Monoclinic CdIn4Se7 from first principles

This crystal was built from CdGa4O7 (C2/c; itself a constructed crystal) by replacing O by Se, then replacing Ga by In.

How was it computed?
r2SCAN: meta-GGA DFT (VASP), gave the structure
G0W0@r2SCAN: many-body GW (VASP), at the r2SCAN geometry
PBEsol: plane-wave DFT (GPAW), relaxed for itself

Computing times, on virtual CPUs of a shared Intel Xeon server
Method | k-points | One run
r2SCAN (VASP) | 2×2×3 | not given
r2SCAN (GPAW) | 2×2×3 | 23 min on 8 CPUs
PBEsol (GPAW) | 2×2×3 | 2.8 min on 8 CPUs
rMS-RPBEl (VASP) | 2×2×3 | not given
r2SCANh (VASP) | 1×1×2 | not given
HSE06 (VASP) | 1×1×2 | not given
G0W0@r2SCAN (VASP) | 1×1×2 | not given
evGW0@r2SCAN (VASP) | 1×1×2 | not given
One run is the wall time to compute the 24-atom cell from scratch, at fixed geometry with those k-points, plus any analysis of its bands, orbitals and charges, which differs between methods.

A machine-learned potential finds that this structure, once disturbed, distorts and gains at least 7 meV per atom. The G0W0@r2SCAN gap is rough, as its basis and k-mesh aren't fully converged.

Where are the atoms?
The crystal is monoclinic, C2/c (No. 15), with a = 17.272 Å, b = 11.782 Å, c = 7.463 Å, β = 102.2°. Its sites are Se 4e (0, 0.5553, 1/4), 8f (0.1264, 0.1105, 0.676), 8f (0.1023, 0.2394, 0.105), 8f (0.3062, 0.0986, 0.409); In 8f (0.1263, 0.4371, 0.246), 8f (0.1485, 0.0836, 0.344); Cd 4e (0, 0.2168, 3/4).

What does the calculation predict?
Property | r2SCAN | G0W0@r2SCAN | PBEsol
Band gap (eV) | 0.61 | 1.03 | 0.30
Formation energy (eV/atom) | −0.640 | n/a | −0.443
Volume per atom (Å³) | 30.92 | n/a | 29.82
Harmonic-mean electron mass (m_e) | 0.114 | n/a | n/a

In r2SCAN the gap is direct; the valence edge is mainly Se p; the conduction edge is mainly In s, Se s and Se p. The self-consistent evGW0@r2SCAN in the program VASP gives a band gap of 1.12 eV. The machine-learned potential SevenNet-0+D3(BJ) has no result, as it relaxes the crystal to another structure.